Relaxed structures from a DFT study of CH3CC adsorbed on Si-terminated IrSi(011) (axes b < a < c)

They can include metastable forms and reference structures, such as a clean host or a free molecule. Learned potentials proposed many of the starting structures, and made any amorphous part.

A slab (C3H3Ir48Si48), relaxed in rev-vdW-DF2 with the first 48 atoms held:
102
Lattice="13.176 0 0 -5.5698 11.9409 0 0 0 25" pbc="T T F"
Si 6.923 2.416 6
Si -0.296 2.818 6
Si 2.237 5.401 6
Si 8.194 5.803 6
Si -2.449 8.386 6
Si 3.507 8.788 6
Si 6.04 11.371 6
Si -1.179 11.774 6
Ir 0.398 0.6 6.788
Ir 4.62 2.107 6.788
Ir 8.888 3.585 6.788
Ir -0.066 5.092 6.788
Ir 4.201 6.571 6.788
Ir 8.423 8.078 6.788
Ir -0.485 9.556 6.788
Ir 3.737 11.063 6.788
Ir 6.696 0.194 7.05
Ir 10.963 1.672 7.05
Ir 2.009 3.179 7.05
Ir 6.277 4.657 7.05
Ir -2.677 6.164 7.05
Ir 1.59 7.643 7.05
Ir 5.812 9.15 7.05
Ir -3.096 10.628 7.05
Si 2.703 0.961 7.837
Si 8.66 1.364 7.837
Si 11.193 3.947 7.837
Si 3.973 4.349 7.837
Si 6.506 6.932 7.837
Si -0.713 7.334 7.837
Si 1.82 9.917 7.837
Si 7.777 10.319 7.837
Si 12.434 0.724 8.916
Si 5.215 1.126 8.916
Si 7.747 3.709 8.916
Si 0.528 4.111 8.916
Si 3.061 6.694 8.916
Si 9.018 7.096 8.916
Si -1.625 9.68 8.916
Si 4.331 10.082 8.916
Ir 10.131 0.415 9.704
Ir 1.222 1.894 9.704
Ir 5.444 3.401 9.704
Ir 9.712 4.879 9.704
Ir 0.758 6.386 9.704
Ir 5.025 7.864 9.704
Ir -3.929 9.371 9.704
Ir 0.339 10.849 9.704
Ir 7.532 1.51 9.927
Ir 2.833 4.485 9.914
Ir 7.116 5.956 9.91
Ir -1.848 7.486 9.935
Ir 2.43 8.946 9.903
Ir 6.637 10.451 9.913
Ir -2.261 11.927 9.904
Ir -1.359 3.004 9.95
Si 3.501 2.265 10.733
Si 9.514 2.648 10.719
Si -1.172 5.283 10.714
Si 4.818 5.631 10.725
Si 7.317 8.231 10.729
Si 0.155 8.618 10.716
Si 2.625 11.222 10.736
Si -4.553 11.598 10.721
Si 0.086 2.066 11.868
Si 6.078 2.439 11.867
Si 8.611 5.036 11.908
Si 1.39 5.442 11.893
Si 3.905 8.06 11.871
Si -3.258 8.41 11.857
Si -0.79 11.077 11.878
Si 5.233 11.365 11.875
Ir 10.94 1.753 12.53
Ir -2.526 6.192 12.528
Ir 6.826 0.236 12.585
Ir 2.111 3.225 12.573
Ir 6.271 4.781 12.555
Ir 1.602 7.785 12.552
Ir 5.958 9.172 12.582
Ir -3.096 10.751 12.553
Ir -1.027 8.807 12.738
Ir 4.158 1.309 12.796
Ir 8.309 2.793 12.755
Ir -0.571 4.232 12.776
Ir 3.655 5.812 12.773
Ir 7.993 7.245 12.769
Ir 3.291 10.235 12.778
Ir 7.477 11.768 12.776
Si 9.086 0.555 13.419
Si 1.829 1.002 13.413
Si 4.379 3.592 13.407
Si 5.645 6.962 13.401
Si 8.211 9.53 13.406
Si 0.945 9.961 13.404
Si -0.238 6.69 13.538
Si 10.23 3.706 13.668
C -1.998 5.117 14.249
C -0.683 5.357 14.754
H 1.037 4.755 15.885
C -0.059 4.762 15.973
H -0.411 3.731 16.138
H -0.325 5.363 16.859

A slab (C3H3Ir48Si48), relaxed in rev-vdW-DF2 with the first 48 atoms held:
102
Lattice="13.176 0 0 -5.5698 11.9409 0 0 0 25" pbc="T T F"
Si 6.923 2.416 6
Si -0.296 2.818 6
Si 2.237 5.401 6
Si 8.194 5.803 6
Si -2.449 8.386 6
Si 3.507 8.788 6
Si 6.04 11.371 6
Si -1.179 11.774 6
Ir 0.398 0.6 6.788
Ir 4.62 2.107 6.788
Ir 8.888 3.585 6.788
Ir -0.066 5.092 6.788
Ir 4.201 6.571 6.788
Ir 8.423 8.078 6.788
Ir -0.485 9.556 6.788
Ir 3.737 11.063 6.788
Ir 6.696 0.194 7.05
Ir 10.963 1.672 7.05
Ir 2.009 3.179 7.05
Ir 6.277 4.657 7.05
Ir -2.677 6.164 7.05
Ir 1.59 7.643 7.05
Ir 5.812 9.15 7.05
Ir -3.096 10.628 7.05
Si 2.703 0.961 7.837
Si 8.66 1.364 7.837
Si 11.193 3.947 7.837
Si 3.973 4.349 7.837
Si 6.506 6.932 7.837
Si -0.713 7.334 7.837
Si 1.82 9.917 7.837
Si 7.777 10.319 7.837
Si 12.434 0.724 8.916
Si 5.215 1.126 8.916
Si 7.747 3.709 8.916
Si 0.528 4.111 8.916
Si 3.061 6.694 8.916
Si 9.018 7.096 8.916
Si -1.625 9.68 8.916
Si 4.331 10.082 8.916
Ir 10.131 0.415 9.704
Ir 1.222 1.894 9.704
Ir 5.444 3.401 9.704
Ir 9.712 4.879 9.704
Ir 0.758 6.386 9.704
Ir 5.025 7.864 9.704
Ir -3.929 9.371 9.704
Ir 0.339 10.849 9.704
Ir 7.521 1.512 9.911
Ir -1.382 2.972 9.916
Ir 2.847 4.515 9.948
Ir -1.851 7.471 9.903
Ir 2.431 8.947 9.913
Ir 6.643 10.468 9.913
Ir -2.26 11.933 9.912
Ir 7.123 5.962 9.967
Si 3.515 2.274 10.723
Si 9.5 2.648 10.748
Si -1.185 5.253 10.73
Si 4.869 5.626 10.723
Si 7.297 8.269 10.724
Si 0.13 8.617 10.733
Si 2.627 11.231 10.728
Si -4.55 11.606 10.745
Si 0.062 2.103 11.884
Si 6.09 2.527 11.903
Si 8.563 5.091 11.875
Si 1.382 5.424 11.867
Si 3.939 8.055 11.903
Si -3.22 8.47 11.871
Si -0.781 11.054 11.871
Si 5.233 11.46 11.874
Ir 2.116 3.197 12.537
Ir 1.605 7.776 12.549
Ir 6.833 0.276 12.56
Ir 10.945 1.839 12.611
Ir -2.547 6.241 12.562
Ir 5.945 9.255 12.585
Ir -3.085 10.79 12.593
Ir 6.269 4.841 12.704
Ir 3.633 5.761 12.689
Ir 8.003 7.296 12.742
Ir 4.176 1.29 12.755
Ir 8.344 2.87 12.805
Ir -0.526 4.306 12.794
Ir -0.995 8.826 12.805
Ir 3.303 10.272 12.777
Ir 7.468 11.805 12.793
Si 9.07 0.613 13.411
Si 1.83 1.029 13.426
Si 10.317 4.036 13.421
Si -0.291 6.588 13.411
Si 8.228 9.572 13.412
Si 0.985 9.987 13.389
Si 4.28 3.487 13.577
Si 5.811 7.216 13.646
C 4.976 5.755 14.283
C 5.31 4.469 14.781
H 6.617 3.163 15.868
C 6.15 4.152 15.975
H 6.94 4.906 16.116
H 5.522 4.133 16.881

A slab (C3H3Ir48Si48), relaxed in rev-vdW-DF2 with the first 48 atoms held:
102
Lattice="13.176 0 0 -5.5698 11.9409 0 0 0 25" pbc="T T F"
Si 6.923 2.416 6
Si -0.296 2.818 6
Si 2.237 5.401 6
Si 8.194 5.803 6
Si -2.449 8.386 6
Si 3.507 8.788 6
Si 6.04 11.371 6
Si -1.179 11.774 6
Ir 0.398 0.6 6.788
Ir 4.62 2.107 6.788
Ir 8.888 3.585 6.788
Ir -0.066 5.092 6.788
Ir 4.201 6.571 6.788
Ir 8.423 8.078 6.788
Ir -0.485 9.556 6.788
Ir 3.737 11.063 6.788
Ir 6.696 0.194 7.05
Ir 10.963 1.672 7.05
Ir 2.009 3.179 7.05
Ir 6.277 4.657 7.05
Ir -2.677 6.164 7.05
Ir 1.59 7.643 7.05
Ir 5.812 9.15 7.05
Ir -3.096 10.628 7.05
Si 2.703 0.961 7.837
Si 8.66 1.364 7.837
Si 11.193 3.947 7.837
Si 3.973 4.349 7.837
Si 6.506 6.932 7.837
Si -0.713 7.334 7.837
Si 1.82 9.917 7.837
Si 7.777 10.319 7.837
Si 12.434 0.724 8.916
Si 5.215 1.126 8.916
Si 7.747 3.709 8.916
Si 0.528 4.111 8.916
Si 3.061 6.694 8.916
Si 9.018 7.096 8.916
Si -1.625 9.68 8.916
Si 4.331 10.082 8.916
Ir 10.131 0.415 9.704
Ir 1.222 1.894 9.704
Ir 5.444 3.401 9.704
Ir 9.712 4.879 9.704
Ir 0.758 6.386 9.704
Ir 5.025 7.864 9.704
Ir -3.929 9.371 9.704
Ir 0.339 10.849 9.704
Ir 3.317 0 9.918
Ir 7.524 1.512 9.917
Ir -1.378 2.975 9.912
Ir 2.846 4.489 9.913
Ir 7.111 5.966 9.926
Ir -1.854 7.471 9.918
Ir 2.435 8.959 9.909
Ir 6.644 10.462 9.919
Si 3.516 2.276 10.748
Si 0.131 8.625 10.719
Si 2.624 11.242 10.738
Si -4.545 11.608 10.746
Si 9.507 2.659 10.754
Si -1.203 5.27 10.754
Si 4.784 5.652 10.795
Si 7.316 8.248 10.762
Si 1.407 5.444 11.817
Si 0.107 2.146 11.877
Si 6.137 2.524 11.895
Si 8.611 5.159 11.894
Si 3.989 8.133 11.858
Si -3.199 8.467 11.896
Si -0.751 11.079 11.9
Si 5.275 11.482 11.885
Ir 1.709 7.749 12.491
Ir 6.846 0.288 12.603
Ir 10.972 1.866 12.617
Ir 2.177 3.288 12.572
Ir 6.243 4.901 12.575
Ir 5.992 9.276 12.629
Ir -3.044 10.809 12.586
Ir -2.502 6.264 12.653
Ir 4.209 1.36 12.814
Ir 8.362 2.913 12.802
Ir -0.494 4.321 12.756
Ir 8.016 7.338 12.827
Ir -0.936 8.777 12.801
Ir 3.327 10.307 12.779
Ir 7.516 11.853 12.813
Ir 3.691 5.95 13.168
Si 9.094 0.651 13.402
Si 1.882 1.069 13.42
Si 4.392 3.658 13.447
Si 10.352 4.06 13.438
Si 8.259 9.62 13.428
Si 1.007 9.969 13.402
Si 5.712 7.085 13.507
Si -0.23 6.588 13.687
C 2.041 6.612 14.198
C 1.055 6.256 15.038
H 0.41 4.506 16.094
C 1.066 5.379 16.245
H 2.084 5.02 16.457
H 0.694 5.917 17.131

A slab (C3H3Ir48Si48), relaxed in rev-vdW-DF2 with the first 48 atoms held:
102
Lattice="13.176 0 0 -5.5698 11.9409 0 0 0 25" pbc="T T F"
Si 6.923 2.416 6
Si -0.296 2.818 6
Si 2.237 5.401 6
Si 8.194 5.803 6
Si -2.449 8.386 6
Si 3.507 8.788 6
Si 6.04 11.371 6
Si -1.179 11.774 6
Ir 0.398 0.6 6.788
Ir 4.62 2.107 6.788
Ir 8.888 3.585 6.788
Ir -0.066 5.092 6.788
Ir 4.201 6.571 6.788
Ir 8.423 8.078 6.788
Ir -0.485 9.556 6.788
Ir 3.737 11.063 6.788
Ir 6.696 0.194 7.05
Ir 10.963 1.672 7.05
Ir 2.009 3.179 7.05
Ir 6.277 4.657 7.05
Ir -2.677 6.164 7.05
Ir 1.59 7.643 7.05
Ir 5.812 9.15 7.05
Ir -3.096 10.628 7.05
Si 2.703 0.961 7.837
Si 8.66 1.364 7.837
Si 11.193 3.947 7.837
Si 3.973 4.349 7.837
Si 6.506 6.932 7.837
Si -0.713 7.334 7.837
Si 1.82 9.917 7.837
Si 7.777 10.319 7.837
Si 12.434 0.724 8.916
Si 5.215 1.126 8.916
Si 7.747 3.709 8.916
Si 0.528 4.111 8.916
Si 3.061 6.694 8.916
Si 9.018 7.096 8.916
Si -1.625 9.68 8.916
Si 4.331 10.082 8.916
Ir 10.131 0.415 9.704
Ir 1.222 1.894 9.704
Ir 5.444 3.401 9.704
Ir 9.712 4.879 9.704
Ir 0.758 6.386 9.704
Ir 5.025 7.864 9.704
Ir -3.929 9.371 9.704
Ir 0.339 10.849 9.704
Ir 7.525 1.503 9.912
Ir -1.356 2.997 9.948
Ir 2.836 4.493 9.913
Ir 7.123 5.963 9.912
Ir 2.433 8.953 9.913
Ir 6.639 10.452 9.916
Ir -2.261 11.929 9.903
Ir -1.853 7.484 9.967
Si 3.509 2.267 10.733
Si 9.506 2.654 10.723
Si -1.206 5.299 10.724
Si 4.823 5.636 10.729
Si 7.315 8.236 10.748
Si 0.165 8.616 10.725
Si 2.627 11.231 10.745
Si -4.553 11.595 10.73
Si 0.087 2.053 11.867
Si 6.104 2.473 11.871
Si 8.65 5.095 11.903
Si 1.391 5.483 11.903
Si 3.929 8.095 11.874
Si -3.249 8.42 11.875
Si -0.776 11.11 11.872
Si 5.242 11.394 11.884
Ir 10.935 1.777 12.536
Ir 2.125 3.25 12.549
Ir 6.839 0.274 12.594
Ir 6.294 4.817 12.56
Ir 1.631 7.808 12.586
Ir 5.971 9.205 12.612
Ir -3.081 10.778 12.562
Ir -0.559 4.236 12.688
Ir -2.506 6.236 12.708
Ir -1.015 8.845 12.743
Ir 4.175 1.337 12.805
Ir 8.336 2.838 12.756
Ir 3.669 5.843 12.777
Ir 8.006 7.282 12.805
Ir 3.297 10.266 12.794
Ir 7.487 11.792 12.794
Si 9.091 0.602 13.426
Si 1.85 1.029 13.411
Si 4.391 3.622 13.388
Si 5.654 6.986 13.411
Si 8.229 9.564 13.42
Si 0.953 10.011 13.413
Si 10.284 3.86 13.578
Si -0.161 6.823 13.647
C -1.13 5.448 14.284
C 10.742 5.205 14.786
H 9.011 5.826 15.89
C 10.106 5.823 15.987
H -2.72 6.857 16.136
H 10.362 5.238 16.887

A slab (C3H3Ir48Si48), relaxed in rev-vdW-DF2 with the first 48 atoms held:
102
Lattice="13.176 0 0 -5.5698 11.9409 0 0 0 25" pbc="T T F"
Si 6.923 2.416 6
Si -0.296 2.818 6
Si 2.237 5.401 6
Si 8.194 5.803 6
Si -2.449 8.386 6
Si 3.507 8.788 6
Si 6.04 11.371 6
Si -1.179 11.774 6
Ir 0.398 0.6 6.788
Ir 4.62 2.107 6.788
Ir 8.888 3.585 6.788
Ir -0.066 5.092 6.788
Ir 4.201 6.571 6.788
Ir 8.423 8.078 6.788
Ir -0.485 9.556 6.788
Ir 3.737 11.063 6.788
Ir 6.696 0.194 7.05
Ir 10.963 1.672 7.05
Ir 2.009 3.179 7.05
Ir 6.277 4.657 7.05
Ir -2.677 6.164 7.05
Ir 1.59 7.643 7.05
Ir 5.812 9.15 7.05
Ir -3.096 10.628 7.05
Si 2.703 0.961 7.837
Si 8.66 1.364 7.837
Si 11.193 3.947 7.837
Si 3.973 4.349 7.837
Si 6.506 6.932 7.837
Si -0.713 7.334 7.837
Si 1.82 9.917 7.837
Si 7.777 10.319 7.837
Si 12.434 0.724 8.916
Si 5.215 1.126 8.916
Si 7.747 3.709 8.916
Si 0.528 4.111 8.916
Si 3.061 6.694 8.916
Si 9.018 7.096 8.916
Si -1.625 9.68 8.916
Si 4.331 10.082 8.916
Ir 10.131 0.415 9.704
Ir 1.222 1.894 9.704
Ir 5.444 3.401 9.704
Ir 9.712 4.879 9.704
Ir 0.758 6.386 9.704
Ir 5.025 7.864 9.704
Ir -3.929 9.371 9.704
Ir 0.339 10.849 9.704
Ir 7.52 1.501 9.91
Ir -1.379 2.972 9.907
Ir 2.84 4.486 9.912
Ir -1.851 7.47 9.905
Ir 2.426 8.943 9.912
Ir 6.636 10.474 9.901
Ir -2.262 11.926 9.903
Ir 7.141 6.006 10.004
Si 3.51 2.266 10.734
Si 9.505 2.634 10.731
Si -1.163 5.248 10.731
Si 7.311 8.295 10.702
Si 0.129 8.617 10.727
Si 2.626 11.225 10.728
Si -4.552 11.606 10.733
Si 4.819 5.625 10.755
Si 0.094 2.111 11.88
Si 6.112 2.465 11.888
Si 8.571 5.01 11.865
Si 1.435 5.448 11.879
Si 3.887 8.067 11.874
Si -3.289 8.433 11.864
Si -0.802 11.061 11.875
Si 5.232 11.397 11.873
Ir -2.545 6.193 12.534
Ir 5.982 9.173 12.536
Ir 6.829 0.241 12.571
Ir 10.96 1.805 12.563
Ir 2.145 3.233 12.578
Ir 6.249 4.772 12.62
Ir 1.575 7.792 12.573
Ir -3.116 10.764 12.556
Ir 4.169 1.297 12.781
Ir 8.357 2.822 12.796
Ir -0.503 4.294 12.793
Ir 3.657 5.836 12.801
Ir 7.958 7.153 12.774
Ir -1.042 8.812 12.768
Ir 3.296 10.252 12.773
Ir 7.455 11.805 12.776
Si 9.089 0.584 13.409
Si 1.837 1.011 13.408
Si 4.387 3.575 13.423
Si 10.345 3.983 13.413
Si -0.302 6.582 13.393
Si 5.613 7.001 13.444
Si 0.944 9.974 13.403
Si 8.161 9.639 13.568
C 8.502 7.773 14.524
C 8.714 8.804 15.264
H -3.069 10.002 16.33
C -3.952 9.374 16.527
H 8.466 10.002 17.017
H -3.664 8.567 17.216
